Relaxed point defects in KGaSe2 (I4/mcm)

Each is one defect in a periodic cell, named by the atoms that it adds and removes. Nearby atoms may have rearranged, and its site needn't be the most stable one. Unless it was free, the lattice is the bulk crystal's, which may come from another functional.

Se in place of one Ga atom (Ga11K12Se25, charge +1), relaxed in r2SCAN+rVV10:
48
Lattice="3.9751 3.9751 9.7075 -3.9751 -3.9751 9.7075 7.9502 -7.9502 0" pbc="T T T"
K 3.942 -3.964 1.625
K 0.016 -0.036 1.623
Se 5.271 -6.662 3.23
Se 2.694 -1.284 3.223
K 3.929 -4.003 4.866
K -0.025 -0.056 4.868
Ga 7.953 -3.977 5.001
Se 5.273 -9.257 6.444
Se 2.675 -6.649 6.444
Se 5.271 -1.297 6.434
Se 2.684 1.295 6.438
Se 1.279 -2.705 6.462
Se 6.656 -5.279 6.552
Ga 3.984 -7.943 7.977
Ga 0.001 -3.976 8.09
Ga 7.953 -3.975 8.149
K 3.943 -3.905 8.076
K 0.072 -0.038 8.078
Ga 3.977 -0.003 8.072
Se 2.673 -9.253 9.592
Se 5.3 -6.624 9.561
Se 1.298 -5.278 9.707
Se 9.25 -5.273 9.737
Se -1.297 -2.674 9.707
Se 6.656 -2.676 9.736
Se 2.697 -1.28 9.698
Se 5.259 1.278 9.691
Se 3.988 -7.945 11.308
Ga 0 -3.977 11.311
Ga 7.95 -3.977 11.338
K 3.964 -3.945 11.328
K 0.035 -0.01 11.33
Ga 3.979 0.002 11.319
Se 6.655 -5.269 12.941
Se 1.284 -2.695 12.927
Se 5.265 -1.295 12.932
Se 2.685 1.29 12.932
Se 5.29 -9.274 13.127
Se 2.666 -6.636 13.119
Ga 0.001 -3.976 14.541
Ga 7.95 -3.977 14.534
Ga 3.971 -0.006 14.547
K 3.999 -3.927 14.574
K 0.048 0.022 14.574
Se 2.694 -1.278 16.179
Se 5.273 -6.65 16.256
K 3.909 -3.944 17.787
K 0.03 -0.067 17.787

K in place of one Se atom (Ga12K13Se23, charge +3), relaxed in r2SCAN+rVV10:
48
Lattice="3.9751 3.9751 9.7075 -3.9751 -3.9751 9.7075 7.9502 -7.9502 0" pbc="T T T"
K 3.833 -3.848 1.591
K 0.129 -0.143 1.588
Se 5.372 -6.565 3.119
Se 2.76 -1.211 3.222
Ga 0.045 -3.931 4.845
K 4 -3.852 4.829
K 0.124 0.021 4.831
Ga 4.089 -7.837 4.852
Se 1.34 -2.643 6.434
Se 5.275 -9.222 6.495
Se 2.709 -6.648 6.496
Se 6.778 -5.144 6.451
Se 5.329 -1.234 6.455
Se 2.745 1.356 6.455
Ga 3.141 -8.786 7.459
K 3.927 -3.718 8.018
K 0.254 -0.05 8.016
Ga 0.077 -3.898 8.084
Ga 4.035 0.058 8.068
Ga 7.984 -3.943 8.153
Se 2.499 -9.413 9.708
K 4.917 -6.984 9.667
Se 9.214 -5.312 9.707
Se 1.389 -5.203 9.705
Se 6.62 -2.708 9.706
Se -1.223 -2.582 9.704
Se 2.762 -1.209 9.71
Se 5.305 1.324 9.703
Ga 0.074 -3.902 11.326
Ga 7.981 -3.946 11.261
Ga 4.037 0.061 11.344
K 3.934 -3.73 11.392
K 0.24 -0.045 11.394
Ga 3.151 -8.777 11.942
Se 5.274 -9.229 12.92
Se 2.705 -6.649 12.917
Se 6.774 -5.149 12.965
Se 1.343 -2.641 12.964
Se 5.328 -1.237 12.955
Se 2.742 1.355 12.954
Ga 4.087 -7.839 14.556
Ga 0.052 -3.924 14.563
K 3.998 -3.851 14.581
K 0.127 0.021 14.58
Se 2.76 -1.212 16.197
Se 5.372 -6.568 16.286
K 3.833 -3.849 17.822
K 0.128 -0.143 17.824

K in place of one Se atom (Ga12K13Se23, charge -1), relaxed in r2SCAN+rVV10:
48
Lattice="3.9751 3.9751 9.7075 -3.9751 -3.9751 9.7075 7.9502 -7.9502 0" pbc="T T T"
K 7.922 -7.838 1.609
K 4.105 -4.002 1.608
Se 2.664 -1.317 3.227
Se 5.27 -6.661 3.267
K 7.873 -7.993 4.829
K 3.951 -4.04 4.822
Ga 7.916 -4.012 4.82
Ga 3.917 -0.058 4.889
Se 5.247 -9.375 6.296
Se 2.57 -6.66 6.302
Se 1.243 -2.731 6.414
Se 5.24 -1.316 6.502
Se 2.659 1.264 6.503
Se 6.646 -5.267 6.569
K 3.802 -3.929 7.977
Ga 8.022 -3.9 8.049
K 0.021 -0.166 7.984
Ga -0.018 -3.996 8.072
Ga 3.994 0.02 8.101
Ga 4.179 -7.766 8.165
Se 2.684 -9.252 9.706
K 6.069 -5.818 9.706
Se 1.297 -5.26 9.706
Se 9.23 -5.29 9.703
Se -1.28 -2.683 9.705
Se 6.646 -2.674 9.703
Se 2.684 -1.277 9.707
Se 5.282 1.308 9.701
Ga 4.19 -7.788 11.235
Ga -0.022 -3.999 11.339
Ga 3.996 0.021 11.308
K 3.805 -3.928 11.432
Ga 8.02 -3.903 11.358
K 0.018 -0.167 11.428
Se 6.645 -5.268 12.843
Se 5.239 -1.314 12.909
Se 2.661 1.262 12.908
Se 1.241 -2.734 12.992
Se 5.253 -9.387 13.121
Se 2.578 -6.664 13.095
Ga 3.916 -0.06 14.524
K 7.879 -7.993 14.582
K 3.943 -4.044 14.587
Ga 7.916 -4.008 14.585
Se 5.27 -6.662 16.134
Se 2.663 -1.316 16.191
K 7.919 -7.833 17.802
K 4.109 -4.004 17.8

K in place of one Se atom (Ga12K13Se23, charge -3), relaxed in r2SCAN+rVV10:
48
Lattice="3.9751 3.9751 9.7075 -3.9751 -3.9751 9.7075 7.9502 -7.9502 0" pbc="T T T"
K 7.724 -7.825 1.626
K 4.109 -4.211 1.6
Se 2.641 -1.339 3.143
Se 5.441 -6.596 3.67
K 3.97 -4.024 4.835
Ga 7.897 -4.049 4.827
Ga 3.915 -0.057 4.817
K -0.002 -0.082 4.873
Se 5.284 -9.404 6.418
Se 2.57 -6.67 6.364
Se 1.246 -2.748 6.425
Se 5.209 -1.323 6.426
Se 2.661 1.249 6.459
Se 6.657 -5.282 6.563
K 3.808 -4.009 7.944
K 0.004 -0.1 7.997
Ga -0.029 -4.007 8.073
Ga 7.97 -3.872 8.077
Ga 3.986 -0.011 8.057
Ga 4.269 -7.668 8.185
Se 6.358 -2.51 9.259
Se 9.274 -5.382 9.495
Se 2.749 -9.182 9.694
Se 1.285 -5.283 9.693
Se -1.303 -2.691 9.683
Se 2.675 -1.289 9.696
Se 5.262 1.298 9.675
K 6.179 -5.632 9.901
Ga 4.261 -7.757 11.244
Ga -0.039 -4.006 11.3
Ga 3.998 0.009 11.289
K 3.863 -3.918 11.413
K 0.013 -0.073 11.419
Ga 7.991 -3.649 11.454
Se 1.241 -2.71 12.898
Se 5.249 -1.332 12.905
Se 2.674 1.241 12.918
Se 5.263 -9.408 13.097
Se 2.578 -6.683 13.051
Se 6.61 -5.398 13.108
Ga 3.931 -0.078 14.524
K 7.872 -8.004 14.609
K 3.964 -4.099 14.582
Ga 7.948 -4.053 14.632
Se 5.254 -6.687 16.123
Se 2.671 -1.339 16.182
K 7.855 -7.853 17.813
K 4.117 -4.032 17.779

K in place of one Se atom (Ga12K13Se23, charge +2, atomic moments summing to 0.7 μB), relaxed in r2SCAN+rVV10:
48
Lattice="3.9751 3.9751 9.7075 -3.9751 -3.9751 9.7075 7.9502 -7.9502 0" pbc="T T T"
K 3.885 -3.865 1.591
K 0.111 -0.093 1.59
Se 5.36 -6.571 3.187
Se 2.759 -1.213 3.221
Ga 4.061 -7.866 4.819
Ga 0.042 -3.934 4.842
K 4.005 -3.892 4.84
K 0.081 0.025 4.843
Se 5.28 -9.241 6.433
Se 2.698 -6.64 6.438
Se 1.341 -2.642 6.433
Se 6.734 -5.185 6.539
Se 5.328 -1.23 6.464
Se 2.749 1.353 6.464
Ga 3.122 -8.805 7.412
K 3.946 -3.733 8.018
K 0.238 -0.032 8.015
Ga 0.08 -3.896 8.083
Ga 8.016 -3.91 8.136
Ga 4.046 0.07 8.075
Se 2.587 -9.335 9.704
K 4.886 -7.025 9.663
Se 9.242 -5.282 9.706
Se 1.393 -5.195 9.706
Se 6.65 -2.676 9.706
Se -1.215 -2.579 9.705
Se 2.767 -1.203 9.71
Se 5.323 1.341 9.702
Ga 0.076 -3.899 11.328
Ga 8.009 -3.916 11.275
Ga 4.049 0.073 11.336
K 3.95 -3.746 11.394
K 0.225 -0.03 11.396
Ga 3.129 -8.798 11.985
Se 6.737 -5.183 12.885
Se 5.325 -1.232 12.945
Se 2.746 1.352 12.946
Se 5.268 -9.25 12.984
Se 2.688 -6.653 12.979
Se 1.343 -2.64 12.968
Ga 4.051 -7.875 14.595
Ga 0.048 -3.928 14.566
K 4.008 -3.888 14.573
K 0.086 0.028 14.569
Se 5.36 -6.571 16.209
Se 2.759 -1.214 16.198
K 3.889 -3.865 17.82
K 0.109 -0.09 17.82

K in place of one Se atom (Ga12K13Se23, charge -2, atomic moments summing to 0.7 μB), relaxed in r2SCAN+rVV10:
48
Lattice="3.9751 3.9751 9.7075 -3.9751 -3.9751 9.7075 7.9502 -7.9502 0" pbc="T T T"
K 7.841 -7.833 1.611
K 4.104 -4.089 1.604
Se 2.653 -1.336 3.185
Se 5.335 -6.609 3.448
K 3.958 -4.023 4.834
Ga 7.903 -4.03 4.815
K -0.052 -0.054 4.846
Ga 3.915 -0.065 4.866
Se 5.257 -9.376 6.346
Se 2.564 -6.653 6.339
Se 1.242 -2.735 6.42
Se 5.239 -1.326 6.49
Se 2.656 1.259 6.494
Se 6.648 -5.272 6.56
K 3.819 -3.954 7.972
K 0.015 -0.133 7.989
Ga -0.024 -4.001 8.072
Ga 8.012 -3.896 8.058
Ga 3.99 0.009 8.084
Ga 4.21 -7.72 8.181
Se 6.537 -2.604 9.518
Se 9.272 -5.349 9.58
Se 2.712 -9.223 9.7
Se 1.292 -5.272 9.697
Se -1.293 -2.689 9.695
Se 2.682 -1.283 9.705
Se 5.27 1.305 9.693
K 6.126 -5.748 9.789
Ga 4.221 -7.783 11.241
Ga -0.032 -4.008 11.323
Ga 3.995 0.019 11.302
K 3.831 -3.929 11.425
Ga 8.039 -3.825 11.391
K 0.015 -0.128 11.421
Se 1.239 -2.729 12.947
Se 5.239 -1.318 12.912
Se 2.661 1.258 12.912
Se 6.621 -5.313 12.97
Se 5.259 -9.401 13.112
Se 2.575 -6.671 13.07
Ga 3.918 -0.062 14.525
K 7.871 -7.99 14.588
K 3.952 -4.068 14.585
Ga 7.92 -4.011 14.608
Se 5.26 -6.674 16.117
Se 2.663 -1.324 16.186
K 7.886 -7.842 17.799
K 4.108 -4.024 17.79

Ga in place of one Se atom (Ga13K12Se23, charge +1), relaxed in r2SCAN+rVV10:
48
Lattice="3.9751 3.9751 9.7075 -3.9751 -3.9751 9.7075 7.9502 -7.9502 0" pbc="T T T"
K 3.99 -3.961 1.608
K 0.02 0.014 1.606
Se 5.254 -6.679 3.146
Se 2.713 -1.262 3.212
K 3.945 -4 4.836
K -0.025 -0.034 4.836
Ga 3.973 -0.003 4.865
Ga 7.908 -4.017 5.016
Se 5.254 -9.312 6.271
Se 2.615 -6.666 6.268
Se 1.298 -2.685 6.431
Se 5.274 -1.282 6.477
Se 2.698 1.302 6.475
Se 6.604 -5.319 6.573
Ga 4.01 -7.912 7.718
K 3.93 -3.862 8.03
K 0.109 -0.046 8.031
Ga 7.927 -4 8.129
Ga 0.041 -3.939 8.078
Ga 4.006 0.031 8.089
Se 2.92 -9.006 9.703
Ga 4.935 -6.961 9.709
Se 9.224 -5.315 9.705
Se 1.349 -5.239 9.706
Se 6.618 -2.698 9.705
Se -1.251 -2.628 9.705
Se 2.718 -1.252 9.708
Se 5.291 1.312 9.703
Ga 7.925 -4.003 11.281
Ga 0.038 -3.941 11.332
Ga 4.008 0.032 11.321
K 3.932 -3.864 11.379
K 0.105 -0.045 11.378
Ga 4.001 -7.924 11.69
Se 6.605 -5.319 12.842
Se 5.275 -1.284 12.932
Se 2.696 1.302 12.932
Se 1.301 -2.682 12.97
Se 5.251 -9.317 13.139
Se 2.612 -6.67 13.139
Ga 7.912 -4.012 14.392
Ga 3.967 -0.009 14.542
K 3.944 -4.001 14.572
K -0.023 -0.033 14.571
Se 2.713 -1.262 16.205
Se 5.252 -6.68 16.256
K 3.994 -3.962 17.801
K 0.017 0.018 17.803

Ga in place of one Se atom (Ga13K12Se23, charge +3), relaxed in r2SCAN+rVV10:
48
Lattice="3.9751 3.9751 9.7075 -3.9751 -3.9751 9.7075 7.9502 -7.9502 0" pbc="T T T"
K 3.836 -3.872 1.62
K 0.134 -0.191 1.602
Se 5.431 -6.542 3.116
Se 2.761 -1.253 3.254
Ga 4.166 -7.863 4.815
Ga 0.049 -3.933 4.835
K 4.026 -3.879 4.846
K 0.129 -0.021 4.864
Se 5.354 -9.31 6.399
Se 2.778 -6.682 6.499
Se 6.807 -5.105 6.47
Se 1.342 -2.664 6.46
Se 5.33 -1.245 6.452
Se 2.719 1.318 6.471
Ga 3.303 -8.813 7.433
Ga 0.046 -3.93 8.038
K 4.037 -3.744 8.043
K 0.066 0.019 8.078
Ga 3.998 0.009 8.079
Ga 8.029 -3.911 8.168
Se 2.547 -9.248 9.706
Ga 3.67 -6.656 9.658
Se 1.35 -5.265 9.702
Se 9.283 -5.266 9.712
Se -1.226 -2.686 9.702
Se 6.7 -2.627 9.709
Se 2.701 -1.245 9.709
Se 5.293 1.268 9.702
Ga 8.024 -3.912 11.254
K 0.058 0.017 11.335
Ga 4.002 0.011 11.331
Ga 0.039 -3.933 11.368
K 4.036 -3.765 11.367
Ga 3.318 -8.79 11.959
Se 2.769 -6.681 12.921
Se 6.798 -5.111 12.95
Se 1.341 -2.664 12.937
Se 2.72 1.316 12.938
Se 5.35 -9.316 13.014
Se 5.326 -1.249 12.958
K 0.131 -0.022 14.548
Ga 4.162 -7.863 14.592
Ga 0.056 -3.926 14.575
K 4.023 -3.877 14.566
Se 2.759 -1.256 16.164
Se 5.433 -6.55 16.292
K 3.837 -3.876 17.792
K 0.132 -0.195 17.811

Ga in place of one Se atom (Ga13K12Se23, charge -1), relaxed in r2SCAN+rVV10:
48
Lattice="3.9751 3.9751 9.7075 -3.9751 -3.9751 9.7075 7.9502 -7.9502 0" pbc="T T T"
K 7.907 -7.901 1.608
K 4.126 -3.97 1.614
Se 5.248 -6.706 3.217
Se 2.719 -1.288 3.231
K 7.903 -7.977 4.845
K 4.007 -4.024 4.842
Ga 7.929 -4.026 4.861
Ga 3.97 0.006 4.864
Se 5.302 -9.41 6.309
Se 2.719 -6.694 6.435
Se 1.279 -2.675 6.443
Se 6.607 -5.257 6.527
Se 5.296 -1.241 6.479
Se 2.676 1.288 6.486
K 7.895 -7.989 8.041
K 3.94 -3.782 8.022
Ga 4.262 -7.971 8.092
Ga 0.027 -3.961 8.084
Ga 7.894 -3.946 8.102
Ga 4.007 0.05 8.092
Se 2.764 -9.224 9.71
Ga 5.147 -6.256 9.691
Se 9.117 -5.325 9.71
Se 1.357 -5.217 9.708
Se -1.275 -2.681 9.706
Se 6.687 -2.571 9.71
Se 2.686 -1.205 9.712
Se 5.298 1.33 9.704
Ga 4.255 -7.949 11.321
Ga 0.021 -3.966 11.33
Ga 7.891 -3.949 11.318
Ga 4.011 0.053 11.323
K 7.887 -7.984 11.371
K 3.948 -3.798 11.392
Se 6.612 -5.254 12.909
Se 5.295 -1.244 12.936
Se 2.675 1.287 12.927
Se 2.711 -6.695 12.988
Se 1.279 -2.672 12.959
Se 5.29 -9.395 13.102
Ga 3.963 -0.001 14.548
K 7.902 -7.982 14.568
K 4.007 -4.02 14.575
Ga 7.944 -4.023 14.563
Se 5.245 -6.705 16.194
Se 2.721 -1.29 16.193
K 7.903 -7.902 17.806
K 4.129 -3.972 17.803

Ga in place of one Se atom (Ga13K12Se23, charge -3), loosely relaxed in r2SCAN+rVV10:
48
Lattice="3.9751 3.9751 9.7075 -3.9751 -3.9751 9.7075 7.9502 -7.9502 0" pbc="T T T"
K 7.93 -7.832 1.624
K 4.108 -3.982 1.617
Se 5.219 -6.706 3.216
Se 2.626 -1.342 3.322
Ga 7.893 -4.03 4.823
K 7.871 -7.95 4.859
K 3.971 -4.053 4.854
Ga 3.95 -0.027 4.87
Se 5.263 -9.337 6.334
Se 2.58 -6.65 6.325
Se 1.26 -2.709 6.449
Se 6.636 -5.282 6.533
Se 5.257 -1.299 6.498
Se 2.688 1.288 6.5
K -0.007 -0.048 8.05
Ga -0.043 -3.989 8.099
K 3.941 -4.016 8.053
Ga 7.934 -3.991 8.109
Ga 3.999 0.019 8.101
Ga 4.15 -7.764 8.252
Se 2.65 -9.282 9.707
Ga 5.6 -6.409 9.685
Se 1.329 -5.255 9.692
Se 9.293 -5.246 9.704
Se -1.317 -2.651 9.714
Se 6.684 -2.627 9.702
Se 2.705 -1.278 9.708
Se 5.298 1.312 9.703
Ga 4.159 -7.763 11.142
Ga -0.06 -4.03 11.327
Ga 7.922 -4 11.295
Ga 3.999 0.02 11.314
K 3.94 -4.028 11.35
K -0.026 -0.049 11.36
Se 6.63 -5.285 12.884
Se 5.251 -1.301 12.92
Se 2.683 1.285 12.915
Se 1.257 -2.725 12.961
Se 5.261 -9.339 13.063
Se 2.588 -6.656 13.067
Ga 3.952 -0.022 14.547
K 7.881 -7.961 14.551
K 3.955 -4.048 14.554
Ga 7.896 -4.024 14.578
Se 2.645 -1.312 16.14
Se 5.222 -6.707 16.174
K 7.93 -7.815 17.787
K 4.117 -3.984 17.788

Ga in place of one Se atom (Ga13K12Se23, charge +2, atomic moments summing to 0.7 μB), relaxed in r2SCAN+rVV10:
48
Lattice="3.9751 3.9751 9.7075 -3.9751 -3.9751 9.7075 7.9502 -7.9502 0" pbc="T T T"
K 3.891 -3.886 1.618
K 0.129 -0.131 1.607
Se 5.406 -6.553 3.171
Se 2.76 -1.255 3.253
Ga 4.137 -7.874 4.79
Ga 0.048 -3.937 4.83
K 4.024 -3.901 4.856
K 0.103 -0.013 4.87
Se 5.356 -9.318 6.326
Se 2.776 -6.658 6.446
Se 6.757 -5.153 6.527
Se 1.34 -2.665 6.458
Se 5.328 -1.241 6.466
Se 2.729 1.317 6.483
Ga 3.263 -8.843 7.351
Ga 0.048 -3.933 8.047
Ga 8.031 -3.902 8.147
K 4.04 -3.775 8.054
K 0.05 0.02 8.074
Ga 4.013 0.023 8.089
Ga 3.749 -6.725 9.646
Se 2.704 -9.167 9.699
Se 1.352 -5.26 9.702
Se 9.299 -5.241 9.71
Se -1.221 -2.677 9.704
Se 6.714 -2.612 9.708
Se 2.71 -1.24 9.71
Se 5.313 1.289 9.704
Ga 8.027 -3.903 11.269
K 0.037 0.024 11.339
Ga 4.014 0.025 11.324
Ga 0.045 -3.936 11.36
K 4.037 -3.802 11.357
Ga 3.258 -8.8 12.037
Se 6.762 -5.142 12.907
Se 1.342 -2.664 12.939
Se 5.325 -1.247 12.943
Se 2.727 1.318 12.928
Se 2.747 -6.657 12.996
Se 5.329 -9.311 13.079
K 0.101 -0.018 14.539
Ga 4.106 -7.884 14.628
Ga 0.054 -3.929 14.578
K 4.031 -3.894 14.561
Se 5.402 -6.563 16.224
Se 2.759 -1.258 16.164
K 3.895 -3.892 17.795
K 0.128 -0.138 17.805

Ga in place of one Se atom (Ga13K12Se23, charge -2, atomic moments summing to 0.5 μB), relaxed in r2SCAN+rVV10:
48
Lattice="3.9751 3.9751 9.7075 -3.9751 -3.9751 9.7075 7.9502 -7.9502 0" pbc="T T T"
K 7.923 -7.829 1.618
K 4.106 -3.998 1.619
Se 5.239 -6.692 3.23
Se 2.683 -1.288 3.239
Ga 7.921 -4.004 4.828
K 7.892 -7.942 4.854
K 3.986 -4.03 4.85
Ga 3.962 -0.012 4.868
Se 5.279 -9.326 6.368
Se 2.608 -6.638 6.369
Se 6.651 -5.264 6.518
Se 1.273 -2.7 6.452
Se 5.263 -1.287 6.489
Se 2.691 1.292 6.489
Ga -0.003 -3.976 8.089
K 3.955 -3.978 8.055
Ga 7.943 -3.981 8.11
K -0.009 -0.013 8.057
Ga 3.998 0.023 8.098
Ga 4.15 -7.781 8.193
Se 2.688 -9.237 9.71
Ga 5.558 -6.359 9.696
Se 1.299 -5.25 9.709
Se 9.293 -5.242 9.71
Se -1.276 -2.672 9.708
Se 6.693 -2.621 9.71
Se 2.702 -1.266 9.71
Se 5.291 1.31 9.704
Ga 4.156 -7.778 11.216
Ga -0.005 -3.978 11.327
Ga 7.939 -3.984 11.309
Ga 4 0.025 11.317
K 7.935 -7.958 11.358
K 3.964 -3.983 11.359
Se 6.653 -5.263 12.913
Se 5.263 -1.287 12.925
Se 2.691 1.292 12.924
Se 5.274 -9.32 13.046
Se 2.616 -6.646 13.042
Se 1.275 -2.7 12.957
Ga 3.961 -0.014 14.545
K 7.894 -7.944 14.561
K 3.982 -4.03 14.565
Ga 7.925 -3.999 14.594
Se 5.24 -6.691 16.183
Se 2.684 -1.286 16.181
K 7.922 -7.829 17.797
K 4.106 -3.998 17.797

Ga in place of one K atom (Ga13K11Se24, charge +2), relaxed in r2SCAN+rVV10:
48
Lattice="3.9751 3.9751 9.7075 -3.9751 -3.9751 9.7075 7.9502 -7.9502 0" pbc="T T T"
K 4.016 -3.904 1.62
Se 5.641 -7.134 2.813
Se 2.783 -1.265 3.356
K 0.167 0.007 4.722
K 4.131 -3.78 4.921
Ga 0.225 -4.085 5.019
Se 2.9 -6.612 6.228
Se 5.341 -9.302 6.425
Se 6.696 -5.197 6.446
Se 1.37 -2.667 6.526
Se 2.625 1.376 6.531
Se 5.301 -1.072 6.722
Ga 7.84 -3.731 7.935
Ga 4.039 -7.905 7.988
K -0.08 -0.086 8.019
K 3.967 -4.013 8.108
Ga 0.01 -3.905 8.179
Ga 3.829 0.165 8.207
Se 2.69 -9.135 9.597
Se 9.016 -5.421 9.613
Se 5.292 -6.651 9.658
Se 6.626 -2.576 9.683
Se 2.663 -1.311 9.741
Se 1.283 -5.234 9.76
Se -1.319 -2.683 9.77
Se 4.789 1.664 10.13
Ga 7.728 -4.058 11.198
K 7.835 -8.054 11.33
Ga 3.99 -7.959 11.262
K 3.92 -4.032 11.328
Ga 2.757 2.758 11.325
Ga -0.019 -3.939 11.397
Ga 3.884 -0.221 11.459
Se 5.246 -9.257 12.893
Se 2.7 -6.659 12.902
Se 6.635 -5.27 12.922
Se 1.305 -2.652 12.997
Se 5.359 -1.324 12.979
Se 2.528 1.074 13.042
Ga 4.029 -7.926 14.489
Ga 8.115 -4.112 14.455
K 7.859 -8.025 14.638
K 3.93 -3.978 14.551
Ga 0.042 -3.898 14.67
Se 5.285 -6.572 16.128
Se 2.736 -1.239 16.228
K 4.163 -3.807 17.735
K 7.95 -7.777 17.938

Ga in place of one K atom (Ga13K11Se24, charge +1, atomic moments summing to 0.6 μB), relaxed in r2SCAN+rVV10:
48
Lattice="3.9751 3.9751 9.7075 -3.9751 -3.9751 9.7075 7.9502 -7.9502 0" pbc="T T T"
K 4.001 -3.94 1.624
Se 5.389 -6.853 3.079
Se 2.725 -1.284 3.285
K 0.109 0.049 4.724
Ga 0.119 -4.004 4.926
K 4.069 -3.92 4.868
Ga 3.984 0.021 4.901
Se 5.295 -9.255 6.448
Se 2.755 -6.637 6.381
Se 6.702 -5.23 6.476
Se 1.333 -2.665 6.483
Se 2.668 1.329 6.508
Se 5.28 -1.213 6.576
K 7.905 -7.991 8.035
Ga 7.911 -3.843 8.023
Ga 3.986 -7.942 8.054
K 3.968 -4.003 8.093
Ga 0.01 -3.921 8.132
Ga 3.914 0.055 8.137
Se 2.672 -9.197 9.671
Se 5.264 -6.668 9.689
Se 1.281 -5.25 9.724
Se 9.13 -5.335 9.712
Se -1.298 -2.671 9.735
Se 6.631 -2.638 9.698
Se 2.659 -1.322 9.713
Se 5.073 1.417 9.87
Ga 3.971 -7.972 11.305
K 7.873 -8.016 11.331
Ga 11.058 -4.841 11.32
K 3.927 -4.018 11.33
Ga 7.797 -3.999 11.305
Ga -0.029 -3.962 11.352
Ga 3.942 -0.148 11.353
Se 5.261 -9.24 12.923
Se 2.689 -6.657 12.934
Se 2.611 1.195 12.943
Se 6.621 -5.273 12.953
Se 1.284 -2.681 12.968
Se 5.301 -1.314 12.962
Ga 4.011 -7.932 14.528
Ga 8.001 -4.027 14.527
K 7.902 -7.99 14.624
K 3.938 -3.974 14.569
Se 5.28 -6.614 16.169
Se 2.709 -1.23 16.19
K 4.018 -3.871 17.795
K 7.993 -7.831 17.933

One Se vacancy (Ga32K32Se63, charge +2), relaxed in r2SCAN+rVV10:
127
Lattice="0 15.9005 0 -15.9005 0 0 -7.9502 7.9502 12.9434" pbc="T T T"
Se -13.239 1.324 -0.001
Se -5.249 1.316 0
Se -1.331 2.644 0
Se -9.235 2.679 0.003
Se -10.686 6.617 0
Se -2.651 6.637 0
Se -13.259 9.19 0.001
Se -9.238 10.637 0.003
Se -1.296 10.642 0.003
Se -10.66 14.641 0.001
Ga -7.963 3.982 1.62
K -4.113 4.026 1.623
Ga -11.94 7.935 1.62
K -7.957 7.95 1.61
Ga -3.959 7.941 1.621
Ga -15.895 11.914 1.622
K -11.925 11.918 1.613
Ga -7.944 11.933 1.606
K -3.974 11.933 1.609
K -15.85 15.763 1.622
Ga -11.937 15.919 1.622
K -7.943 15.902 1.61
Ga -3.945 15.93 1.596
K -11.857 3.948 1.653
K -15.928 8.021 1.654
Ga -16.353 3.523 2.024
Se -6.677 2.689 3.234
Se -9.237 5.274 3.241
Se -13.233 6.642 3.231
Se -5.263 6.674 3.241
Se -10.648 9.226 3.216
Se -2.674 9.232 3.236
Se -14.602 10.639 3.241
Se -6.651 10.641 3.218
Se -17.188 13.2 3.235
Se -9.236 13.226 3.218
Se -13.202 14.612 3.241
Se -5.208 14.668 3.238
Se -10.645 17.203 3.236
Se -2.629 17.246 3.182
Se -14.615 2.646 3.299
Se -17.233 5.262 3.297
Ga -11.923 7.95 4.844
K -7.94 7.958 4.837
K -11.92 11.937 4.839
Ga -7.943 11.934 4.806
K -3.951 11.917 4.829
K -7.961 15.925 4.83
K -11.879 3.999 4.892
Ga -7.952 3.98 4.857
K -4.016 3.975 4.878
K -15.877 7.997 4.891
Ga -3.968 7.955 4.857
Ga -15.895 11.923 4.857
K -15.9 15.861 4.878
Ga -11.92 15.906 4.857
Ga -3.936 15.945 4.858
Ga -15.876 4.004 4.977
Se -9.23 10.645 6.442
Se -6.63 13.244 6.419
Se -14.582 5.295 6.517
Se -6.66 5.267 6.469
Se -18.581 6.667 6.472
Se -10.628 6.683 6.472
Se -13.19 9.245 6.473
Se -5.26 9.245 6.47
Se -17.186 10.64 6.474
Se -14.61 13.216 6.469
Se -18.578 14.634 6.466
Se -10.631 14.617 6.471
Se -13.21 17.195 6.471
Se -5.245 17.202 6.468
Se -17.183 18.594 6.507
Se -9.235 18.59 6.475
K -19.833 11.954 8.049
Ga -7.918 11.954 7.967
K -7.921 15.941 8.05
K -7.95 7.908 8.064
Ga -19.875 7.955 8.085
K -15.902 7.97 8.112
Ga -11.888 7.984 8.086
Ga -15.901 11.934 8.086
K -11.967 11.927 8.065
Ga -19.877 15.901 8.092
K -15.884 15.901 8.104
Ga -11.923 15.903 8.085
K -19.874 19.893 8.105
Ga -15.889 19.886 8.135
K -11.907 19.871 8.112
Ga -7.942 19.877 8.086
Se -6.662 10.597 9.648
Se -9.276 13.212 9.648
Se -21.152 6.663 9.708
Se -13.162 6.713 9.713
Se -18.595 9.252 9.7
Se -14.628 10.639 9.707
Se -17.187 13.225 9.701
Se -21.182 14.596 9.712
Se -13.213 14.624 9.708
Se -18.604 17.175 9.72
Se -10.623 17.182 9.7
Se -14.601 18.59 9.724
Se -6.651 18.589 9.701
Se -9.237 21.148 9.709
Se -17.185 21.174 9.724
Se -10.583 9.293 9.752
Ga -8.39 11.484 10.929
K -7.905 7.818 11.318
Ga -19.882 7.971 11.321
K -15.899 7.955 11.332
Ga -11.896 7.982 11.344
K -19.8 11.895 11.288
Ga -15.917 11.927 11.321
K -12.058 11.971 11.319
Ga -19.89 15.888 11.325
K -15.914 15.906 11.33
Ga -11.904 15.892 11.321
K -7.981 15.976 11.288
K -19.871 19.864 11.333
Ga -15.896 19.879 11.336
K -11.92 19.878 11.332
Ga -7.946 19.86 11.322
Se -14.652 13.238 12.938
Se -13.186 17.166 12.941
Se -22.538 21.125 12.941
Se -14.603 21.173 12.94
Se -10.61 22.578 12.942
